Relaxed structures from a DFT study of CH3Cl adsorbed on Si-terminated NiSi2(111)

They can include metastable forms and reference structures, such as a clean host or a free molecule. Learned potentials proposed many of the starting structures, and made any amorphous part.

A slab (CClH3Ni36Si72), relaxed in rev-vdW-DF2 with the first 54 atoms held:
113
Lattice="11.5344 0 0 -5.7672 9.9891 0 0 0 27.5" pbc="T T F"
Si 0 2.22 6
Si 3.845 2.22 6
Si 7.69 2.22 6
Si -1.922 5.55 6
Si 1.922 5.55 6
Si 5.767 5.55 6
Si -3.845 8.879 6
Si 0 8.879 6
Si 3.845 8.879 6
Ni 1.922 1.11 6.785
Ni 5.767 1.11 6.785
Ni 9.612 1.11 6.785
Ni 0 4.44 6.785
Ni 3.845 4.44 6.785
Ni 7.69 4.44 6.785
Ni -1.922 7.769 6.785
Ni 1.922 7.769 6.785
Ni 5.767 7.769 6.785
Si 0 0 7.57
Si 3.845 0 7.57
Si 7.69 0 7.57
Si -1.922 3.33 7.57
Si 1.922 3.33 7.57
Si 5.767 3.33 7.57
Si -3.845 6.659 7.57
Si 0 6.659 7.57
Si 3.845 6.659 7.57
Si 1.922 1.11 9.139
Si 5.767 1.11 9.139
Si 9.612 1.11 9.139
Si 0 4.44 9.139
Si 3.845 4.44 9.139
Si 7.69 4.44 9.139
Si -1.922 7.769 9.139
Si 1.922 7.769 9.139
Si 5.767 7.769 9.139
Ni 0 0 9.924
Ni 3.845 0 9.924
Ni 7.69 0 9.924
Ni -1.922 3.33 9.924
Ni 1.922 3.33 9.924
Ni 5.767 3.33 9.924
Ni -3.845 6.659 9.924
Ni 0 6.659 9.924
Ni 3.845 6.659 9.924
Si 0 2.22 10.709
Si 3.845 2.22 10.709
Si 7.69 2.22 10.709
Si -1.922 5.55 10.709
Si 1.922 5.55 10.709
Si 5.767 5.55 10.709
Si -3.845 8.879 10.709
Si 0 8.879 10.709
Si 3.845 8.879 10.709
Si -1.888 3.309 12.271
Si 1.957 3.31 12.272
Si 5.801 3.309 12.271
Si -3.811 6.64 12.272
Si 0.035 6.639 12.271
Si 3.878 6.64 12.271
Si -5.734 9.97 12.271
Si -1.888 9.97 12.271
Si 1.956 9.968 12.272
Ni 0.037 2.199 13.066
Ni 3.881 2.199 13.066
Ni 7.726 2.197 13.064
Ni -1.884 5.527 13.061
Ni 1.959 5.528 13.066
Ni 5.802 5.527 13.062
Ni -3.808 8.86 13.061
Ni 0.036 8.857 13.067
Ni 3.882 8.857 13.067
Si 7.729 4.417 13.846
Si 1.962 1.088 13.851
Si 5.806 1.087 13.851
Si 9.651 1.087 13.851
Si 0.04 4.417 13.852
Si 3.883 4.417 13.852
Si -1.885 7.745 13.852
Si 1.962 7.746 13.853
Si 5.808 7.745 13.852
Si 0.054 2.188 15.445
Si 3.902 2.189 15.446
Si 7.745 2.188 15.441
Si -1.86 5.513 15.438
Si 1.978 5.519 15.447
Si 5.815 5.513 15.439
Si 0.052 8.845 15.446
Si 3.903 8.845 15.445
Si -3.79 8.857 15.438
Ni 1.978 1.081 16.159
Ni 5.824 1.078 16.158
Ni 9.667 1.078 16.158
Ni 0.056 4.407 16.161
Ni 3.9 4.408 16.161
Ni 7.745 4.408 16.151
Ni -1.873 7.734 16.161
Ni 1.978 7.737 16.161
Ni 5.828 7.734 16.16
Si -1.87 3.3 16.887
Si 1.978 3.298 16.882
Si 5.826 3.3 16.888
Si -3.79 6.618 16.859
Si 0.052 6.628 16.89
Si 3.904 6.628 16.89
Si -5.713 9.957 16.883
Si -1.867 9.957 16.883
Si 1.978 9.957 16.877
H -4.703 8.703 19.632
H -2.901 8.69 19.595
Cl 7.724 6.525 19.97
C -3.795 8.318 20.11
H -3.771 8.572 21.173

A slab (CClH3Ni36Si72), relaxed in rev-vdW-DF2 with the first 54 atoms held:
113
Lattice="11.5344 0 0 -5.7672 9.9891 0 0 0 27.5" pbc="T T F"
Si 0 2.22 6
Si 3.845 2.22 6
Si 7.69 2.22 6
Si -1.922 5.55 6
Si 1.922 5.55 6
Si 5.767 5.55 6
Si -3.845 8.879 6
Si 0 8.879 6
Si 3.845 8.879 6
Ni 1.922 1.11 6.785
Ni 5.767 1.11 6.785
Ni 9.612 1.11 6.785
Ni 0 4.44 6.785
Ni 3.845 4.44 6.785
Ni 7.69 4.44 6.785
Ni -1.922 7.769 6.785
Ni 1.922 7.769 6.785
Ni 5.767 7.769 6.785
Si 0 0 7.57
Si 3.845 0 7.57
Si 7.69 0 7.57
Si -1.922 3.33 7.57
Si 1.922 3.33 7.57
Si 5.767 3.33 7.57
Si -3.845 6.659 7.57
Si 0 6.659 7.57
Si 3.845 6.659 7.57
Si 1.922 1.11 9.139
Si 5.767 1.11 9.139
Si 9.612 1.11 9.139
Si 0 4.44 9.139
Si 3.845 4.44 9.139
Si 7.69 4.44 9.139
Si -1.922 7.769 9.139
Si 1.922 7.769 9.139
Si 5.767 7.769 9.139
Ni 0 0 9.924
Ni 3.845 0 9.924
Ni 7.69 0 9.924
Ni -1.922 3.33 9.924
Ni 1.922 3.33 9.924
Ni 5.767 3.33 9.924
Ni -3.845 6.659 9.924
Ni 0 6.659 9.924
Ni 3.845 6.659 9.924
Si 0 2.22 10.709
Si 3.845 2.22 10.709
Si 7.69 2.22 10.709
Si -1.922 5.55 10.709
Si 1.922 5.55 10.709
Si 5.767 5.55 10.709
Si -3.845 8.879 10.709
Si 0 8.879 10.709
Si 3.845 8.879 10.709
Si -1.888 3.309 12.271
Si 1.957 3.31 12.272
Si 5.801 3.31 12.272
Si -3.811 6.64 12.272
Si 0.035 6.639 12.27
Si 3.879 6.64 12.272
Si -5.734 9.97 12.271
Si -1.888 9.97 12.271
Si 1.955 9.969 12.271
Ni 0.037 2.199 13.067
Ni 3.882 2.199 13.064
Ni 7.727 2.197 13.064
Ni -1.884 5.527 13.061
Ni 1.959 5.528 13.064
Ni 5.804 5.528 13.065
Ni -3.808 8.859 13.062
Ni 0.036 8.857 13.067
Ni 3.88 8.858 13.064
Si 3.883 4.417 13.85
Si 7.729 4.417 13.847
Si 5.806 7.747 13.849
Si 1.963 1.087 13.852
Si 5.806 1.087 13.852
Si 9.651 1.087 13.851
Si 0.039 4.418 13.851
Si -1.885 7.745 13.853
Si 1.961 7.746 13.852
Si 0.056 2.187 15.446
Si 3.901 2.188 15.443
Si 7.746 2.187 15.442
Si -1.863 5.516 15.438
Si 1.978 5.519 15.444
Si 5.821 5.517 15.446
Si 0.053 8.846 15.446
Si 3.9 8.847 15.443
Si -3.79 8.851 15.44
Ni 1.979 1.078 16.16
Ni 5.823 1.077 16.159
Ni 9.668 1.077 16.159
Ni 0.057 4.408 16.158
Ni 3.9 4.408 16.156
Ni 7.748 4.408 16.151
Ni -1.871 7.735 16.162
Ni 1.977 7.737 16.16
Ni 5.823 7.739 16.154
Si -1.866 3.298 16.881
Si 1.979 3.299 16.883
Si 5.821 3.3 16.881
Si -3.794 6.625 16.877
Si 0.054 6.627 16.885
Si 3.902 6.628 16.887
Si -5.711 9.955 16.885
Si -1.868 9.956 16.885
Si 1.978 9.957 16.882
H 8.081 4.17 19.515
Cl 6.33 5.741 19.841
C 7.353 4.343 20.317
H 6.703 3.47 20.438
H 7.856 4.591 21.256

A slab (CClH3Ni36Si72), relaxed in rev-vdW-DF2 with the first 54 atoms held:
113
Lattice="11.5344 0 0 -5.7672 9.9891 0 0 0 27.5" pbc="T T F"
Si 0 2.22 6
Si 3.845 2.22 6
Si 7.69 2.22 6
Si -1.922 5.55 6
Si 1.922 5.55 6
Si 5.767 5.55 6
Si -3.845 8.879 6
Si 0 8.879 6
Si 3.845 8.879 6
Ni 1.922 1.11 6.785
Ni 5.767 1.11 6.785
Ni 9.612 1.11 6.785
Ni 0 4.44 6.785
Ni 3.845 4.44 6.785
Ni 7.69 4.44 6.785
Ni -1.922 7.769 6.785
Ni 1.922 7.769 6.785
Ni 5.767 7.769 6.785
Si 0 0 7.57
Si 3.845 0 7.57
Si 7.69 0 7.57
Si -1.922 3.33 7.57
Si 1.922 3.33 7.57
Si 5.767 3.33 7.57
Si -3.845 6.659 7.57
Si 0 6.659 7.57
Si 3.845 6.659 7.57
Si 1.922 1.11 9.139
Si 5.767 1.11 9.139
Si 9.612 1.11 9.139
Si 0 4.44 9.139
Si 3.845 4.44 9.139
Si 7.69 4.44 9.139
Si -1.922 7.769 9.139
Si 1.922 7.769 9.139
Si 5.767 7.769 9.139
Ni 0 0 9.924
Ni 3.845 0 9.924
Ni 7.69 0 9.924
Ni -1.922 3.33 9.924
Ni 1.922 3.33 9.924
Ni 5.767 3.33 9.924
Ni -3.845 6.659 9.924
Ni 0 6.659 9.924
Ni 3.845 6.659 9.924
Si 0 2.22 10.709
Si 3.845 2.22 10.709
Si 7.69 2.22 10.709
Si -1.922 5.55 10.709
Si 1.922 5.55 10.709
Si 5.767 5.55 10.709
Si -3.845 8.879 10.709
Si 0 8.879 10.709
Si 3.845 8.879 10.709
Si -1.889 3.311 12.27
Si 1.957 3.311 12.271
Si 5.803 3.31 12.271
Si -3.811 6.64 12.272
Si 0.034 6.64 12.272
Si 3.879 6.639 12.271
Si -5.733 9.97 12.272
Si -1.888 9.97 12.272
Si 1.956 9.969 12.271
Ni 0.037 2.2 13.061
Ni 3.883 2.199 13.064
Ni 7.728 2.198 13.067
Ni -1.885 5.528 13.064
Ni 1.959 5.529 13.066
Ni 5.805 5.527 13.064
Ni -3.808 8.858 13.064
Ni 0.037 8.858 13.064
Ni 3.881 8.858 13.062
Si 1.961 1.088 13.847
Si -1.883 7.746 13.849
Si 5.806 7.747 13.849
Si 5.807 1.087 13.852
Si 9.654 1.086 13.853
Si 0.039 4.417 13.851
Si 3.885 4.417 13.851
Si 7.729 4.417 13.852
Si 1.962 7.748 13.852
Si 0.055 2.192 15.438
Si 3.901 2.189 15.442
Si 7.747 2.187 15.446
Si -1.868 5.517 15.443
Si 1.979 5.519 15.446
Si 5.824 5.518 15.443
Si -3.788 8.847 15.445
Si 0.056 8.848 15.443
Si 3.898 8.846 15.441
Ni 1.977 1.08 16.151
Ni 5.824 1.079 16.159
Ni 9.671 1.077 16.162
Ni 0.055 4.409 16.158
Ni 3.901 4.409 16.159
Ni 7.746 4.407 16.16
Ni -1.867 7.736 16.155
Ni 1.978 7.738 16.159
Ni 5.822 7.737 16.154
Si -1.866 3.298 16.885
Si 1.977 3.298 16.88
Si 5.823 3.298 16.881
Si -3.79 6.63 16.887
Si 0.054 6.628 16.883
Si 3.902 6.63 16.886
Si -5.707 9.955 16.878
Si -1.868 9.955 16.879
Si 1.98 9.957 16.885
H 2.037 1.509 19.516
Cl -4.212 9.197 19.848
C 2.286 0.785 20.301
H 3.371 0.652 20.367
H 1.869 1.091 21.265

A slab (CClH3Ni36Si72), relaxed in rev-vdW-DF2 with the first 54 atoms held:
113
Lattice="11.5344 0 0 -5.7672 9.9891 0 0 0 27.5" pbc="T T F"
Si 0 2.22 6
Si 3.845 2.22 6
Si 7.69 2.22 6
Si -1.922 5.55 6
Si 1.922 5.55 6
Si 5.767 5.55 6
Si -3.845 8.879 6
Si 0 8.879 6
Si 3.845 8.879 6
Ni 1.922 1.11 6.785
Ni 5.767 1.11 6.785
Ni 9.612 1.11 6.785
Ni 0 4.44 6.785
Ni 3.845 4.44 6.785
Ni 7.69 4.44 6.785
Ni -1.922 7.769 6.785
Ni 1.922 7.769 6.785
Ni 5.767 7.769 6.785
Si 0 0 7.57
Si 3.845 0 7.57
Si 7.69 0 7.57
Si -1.922 3.33 7.57
Si 1.922 3.33 7.57
Si 5.767 3.33 7.57
Si -3.845 6.659 7.57
Si 0 6.659 7.57
Si 3.845 6.659 7.57
Si 1.922 1.11 9.139
Si 5.767 1.11 9.139
Si 9.612 1.11 9.139
Si 0 4.44 9.139
Si 3.845 4.44 9.139
Si 7.69 4.44 9.139
Si -1.922 7.769 9.139
Si 1.922 7.769 9.139
Si 5.767 7.769 9.139
Ni 0 0 9.924
Ni 3.845 0 9.924
Ni 7.69 0 9.924
Ni -1.922 3.33 9.924
Ni 1.922 3.33 9.924
Ni 5.767 3.33 9.924
Ni -3.845 6.659 9.924
Ni 0 6.659 9.924
Ni 3.845 6.659 9.924
Si 0 2.22 10.709
Si 3.845 2.22 10.709
Si 7.69 2.22 10.709
Si -1.922 5.55 10.709
Si 1.922 5.55 10.709
Si 5.767 5.55 10.709
Si -3.845 8.879 10.709
Si 0 8.879 10.709
Si 3.845 8.879 10.709
Si -1.889 3.31 12.271
Si 1.957 3.31 12.27
Si 5.801 3.31 12.272
Si -3.812 6.64 12.271
Si 0.034 6.64 12.272
Si 3.88 6.64 12.271
Si -5.733 9.971 12.271
Si -1.889 9.97 12.272
Si 1.956 9.97 12.272
Ni 0.037 2.201 13.067
Ni 3.881 2.199 13.064
Ni 7.726 2.199 13.064
Ni -1.887 5.528 13.062
Ni 1.96 5.528 13.061
Ni 5.804 5.528 13.067
Ni -3.809 8.859 13.064
Ni 0.036 8.859 13.065
Ni 3.883 8.859 13.064
Si 5.806 1.088 13.85
Si -1.884 7.747 13.849
Si 1.962 7.746 13.847
Si 1.962 1.088 13.852
Si 9.651 1.088 13.852
Si 0.039 4.42 13.853
Si 3.883 4.417 13.851
Si 7.73 4.417 13.852
Si 5.807 7.747 13.851
Si 0.055 2.191 15.446
Si 3.899 2.188 15.443
Si 7.745 2.188 15.443
Si -1.871 5.517 15.441
Si 1.981 5.516 15.438
Si 5.823 5.518 15.446
Si -3.79 8.849 15.443
Si 0.055 8.849 15.446
Si 3.901 8.848 15.442
Ni 1.977 1.079 16.16
Ni 5.821 1.079 16.155
Ni 9.668 1.079 16.159
Ni 0.055 4.412 16.162
Ni 3.901 4.407 16.158
Ni 7.745 4.407 16.16
Ni -1.868 7.737 16.154
Ni 1.979 7.736 16.151
Ni 5.823 7.738 16.159
Si -1.867 3.3 16.884
Si 1.977 3.299 16.885
Si 5.822 3.297 16.883
Si -3.788 6.629 16.885
Si 0.055 6.633 16.878
Si 3.899 6.627 16.881
Si -5.712 9.957 16.882
Si -1.867 9.956 16.887
Si 1.974 9.958 16.88
H 2.341 7.6 19.531
Cl 0.104 8.334 19.839
C 1.825 8.157 20.322
H 2.255 9.159 20.425
H 1.86 7.615 21.271

A slab (CClH3Ni36Si72), relaxed in rev-vdW-DF2 with the first 54 atoms held:
113
Lattice="11.5344 0 0 -5.7672 9.9891 0 0 0 27.5" pbc="T T F"
Si 0 2.22 6
Si 3.845 2.22 6
Si 7.69 2.22 6
Si -1.922 5.55 6
Si 1.922 5.55 6
Si 5.767 5.55 6
Si -3.845 8.879 6
Si 0 8.879 6
Si 3.845 8.879 6
Ni 1.922 1.11 6.785
Ni 5.767 1.11 6.785
Ni 9.612 1.11 6.785
Ni 0 4.44 6.785
Ni 3.845 4.44 6.785
Ni 7.69 4.44 6.785
Ni -1.922 7.769 6.785
Ni 1.922 7.769 6.785
Ni 5.767 7.769 6.785
Si 0 0 7.57
Si 3.845 0 7.57
Si 7.69 0 7.57
Si -1.922 3.33 7.57
Si 1.922 3.33 7.57
Si 5.767 3.33 7.57
Si -3.845 6.659 7.57
Si 0 6.659 7.57
Si 3.845 6.659 7.57
Si 1.922 1.11 9.139
Si 5.767 1.11 9.139
Si 9.612 1.11 9.139
Si 0 4.44 9.139
Si 3.845 4.44 9.139
Si 7.69 4.44 9.139
Si -1.922 7.769 9.139
Si 1.922 7.769 9.139
Si 5.767 7.769 9.139
Ni 0 0 9.924
Ni 3.845 0 9.924
Ni 7.69 0 9.924
Ni -1.922 3.33 9.924
Ni 1.922 3.33 9.924
Ni 5.767 3.33 9.924
Ni -3.845 6.659 9.924
Ni 0 6.659 9.924
Ni 3.845 6.659 9.924
Si 0 2.22 10.709
Si 3.845 2.22 10.709
Si 7.69 2.22 10.709
Si -1.922 5.55 10.709
Si 1.922 5.55 10.709
Si 5.767 5.55 10.709
Si -3.845 8.879 10.709
Si 0 8.879 10.709
Si 3.845 8.879 10.709
Si -1.889 3.31 12.271
Si 1.956 3.31 12.272
Si 5.801 3.31 12.272
Si -3.81 6.639 12.271
Si 0.034 6.64 12.27
Si 3.88 6.641 12.271
Si -5.733 9.969 12.271
Si -1.888 9.969 12.272
Si 1.957 9.969 12.272
Ni 0.036 2.198 13.062
Ni 3.882 2.198 13.065
Ni 7.726 2.199 13.064
Ni -1.884 5.527 13.067
Ni 1.959 5.53 13.062
Ni 5.805 5.529 13.064
Ni -3.808 8.857 13.064
Ni 0.037 8.857 13.064
Ni 3.882 8.858 13.066
Si 1.961 1.087 13.849
Si 5.807 1.087 13.849
Si 3.883 4.417 13.848
Si 9.651 1.088 13.852
Si 0.041 4.416 13.853
Si 7.729 4.417 13.852
Si -1.883 7.746 13.852
Si 1.961 7.746 13.851
Si 5.807 7.747 13.851
Si 0.053 2.186 15.441
Si 3.901 2.187 15.446
Si 7.745 2.188 15.443
Si -1.865 5.516 15.446
Si 1.977 5.521 15.439
Si 5.823 5.518 15.442
Si -3.789 8.847 15.443
Si 0.055 8.846 15.443
Si 3.901 8.848 15.446
Ni 1.977 1.077 16.154
Ni 5.823 1.076 16.155
Ni 9.667 1.078 16.159
Ni 0.059 4.406 16.162
Ni 3.899 4.409 16.152
Ni 7.746 4.408 16.159
Ni -1.866 7.737 16.16
Ni 1.977 7.738 16.158
Ni 5.824 7.738 16.159
Si -1.866 3.297 16.885
Si 1.982 3.295 16.879
Si 5.822 3.295 16.88
Si -3.789 6.628 16.881
Si 0.056 6.627 16.885
Si 3.899 6.627 16.881
Si -5.71 9.959 16.886
Si -1.868 9.959 16.887
Si 1.977 9.958 16.883
H 3.98 4.789 19.528
Cl 3.487 2.486 19.837
C 4.195 4.064 20.322
H 5.276 3.933 20.435
H 3.736 4.369 21.267
